Relaxed structures: AlAs0.875Sb0.125/ZnSe on GaAs(110)

Each layer is strained to the substrate's lattice, and an alloy is one quasirandom cell.

A superlattice of the two layers (Al32As28Sb4Se32Zn32), relaxed in r2SCAN:
128
Lattice="7.9917 0 0 0 11.302 0 0 0 32.3109" pbc="T T T"
As 1.998 4.276 1.009
Al 0.006 5.644 1.05
As 5.99 9.947 1.002
Al 0.001 0.024 1.096
Al 3.992 0.032 1.057
As 5.989 4.277 1.05
Al 3.985 5.657 1.073
As 1.999 9.942 1.053
Al 5.999 8.463 2.928
As 3.977 1.53 2.991
As 0.02 7.101 3
As 3.972 7.105 3.043
As 0.016 1.521 3.051
Al 5.997 2.923 3.086
Al 1.992 2.956 3.052
Al 1.986 8.549 3.054
Al 3.887 0.076 4.946
Al 0.092 0.173 5.098
As 1.98 4.35 5.087
As 6.011 4.346 5.096
Al 3.996 5.742 5.102
Al 7.989 5.776 5.067
As 1.965 9.916 5.093
Sb 6.012 9.92 5.074
Sb 3.986 1.495 7.121
Al 6.09 3.001 7.144
As 0.017 7.111 7.145
As 0.018 1.509 7.158
Al 1.909 3.024 7.153
As 3.976 7.108 7.155
Al 5.991 8.482 7.242
Al 1.998 8.559 7.153
Al 0.008 0.088 9.178
As 1.984 4.336 9.201
As 6.007 4.336 9.2
Al 0.013 5.739 9.181
Al 3.982 5.719 9.175
As 1.978 9.932 9.198
As 6.015 9.938 9.205
Al 3.992 0.005 9.26
Al 6.008 8.463 11.142
As 0.015 1.512 11.187
As 3.981 1.52 11.182
Al 1.992 2.939 11.206
Al 6 2.917 11.216
As 0.019 7.103 11.193
As 3.977 7.109 11.194
Al 1.982 8.539 11.215
Al 3.887 0.106 13.157
Al 0.096 0.187 13.245
As 1.988 4.34 13.245
As 6.006 4.338 13.236
Al 3.997 5.745 13.244
Al 0 5.759 13.233
As 1.97 9.93 13.244
Sb 6.009 9.942 13.278
Al 6.085 2.946 15.249
As 0.026 1.503 15.302
Al 1.918 2.988 15.29
As 0.023 7.076 15.302
As 3.973 7.075 15.303
Al 1.998 8.498 15.252
Sb 3.983 1.463 15.361
Al 5.993 8.412 15.382
Zn 0.009 0.026 17.217
Se 6.015 4.23 17.334
Zn 0.013 5.704 17.278
Zn 3.982 5.663 17.251
Se 1.972 9.796 17.331
Se 1.977 4.226 17.385
Se 6.028 9.799 17.388
Zn 3.997 11.209 17.371
Se 7.99 1.315 19.321
Zn 1.996 2.716 19.344
Zn 5.999 2.735 19.312
Se 3.997 6.977 19.34
Se 4.001 1.318 19.379
Se 7.99 6.971 19.378
Zn 1.987 8.371 19.352
Zn 6.002 8.373 19.386
Se 2.002 4.144 21.336
Se 5.992 4.144 21.324
Zn 3.997 5.566 21.336
Se 2 9.81 21.334
Zn 0.001 11.225 21.334
Zn 0.002 5.55 21.36
Se 5.994 9.813 21.357
Zn 3.997 11.226 21.378
Se 0.002 1.329 23.342
Zn 1.999 2.744 23.342
Zn 5.997 2.746 23.336
Se 3.997 6.976 23.342
Zn 1.999 8.395 23.336
Zn 5.997 8.39 23.343
Se 3.998 1.335 23.369
Se 0.003 6.975 23.351
Se 1.999 4.156 25.34
Se 5.996 4.156 25.34
Zn 3.997 5.571 25.349
Se 1.999 9.804 25.341
Se 5.997 9.806 25.338
Zn 0.003 5.569 25.354
Zn 0.002 11.224 25.35
Zn 3.997 11.218 25.359
Zn 1.999 2.746 27.338
Zn 5.995 2.746 27.343
Zn 1.998 8.393 27.341
Zn 5.996 8.388 27.327
Se 0.002 1.331 27.354
Se 3.996 1.331 27.353
Se 0.002 6.977 27.353
Se 3.996 6.978 27.353
Se 1.998 4.147 29.34
Se 5.994 4.148 29.347
Zn 0.001 5.556 29.346
Zn 3.995 5.558 29.35
Se 1.996 9.795 29.345
Se 5.996 9.8 29.316
Zn 0 11.208 29.347
Zn 3.995 11.198 29.334
Se 3.997 1.354 31.319
Se 3.997 7.016 31.348
Se 7.988 7.016 31.337
Se 7.987 1.355 31.35
Zn 1.999 2.819 31.414
Zn 5.988 2.835 31.432
Zn 1.996 8.491 31.436
Zn 5.993 8.499 31.395
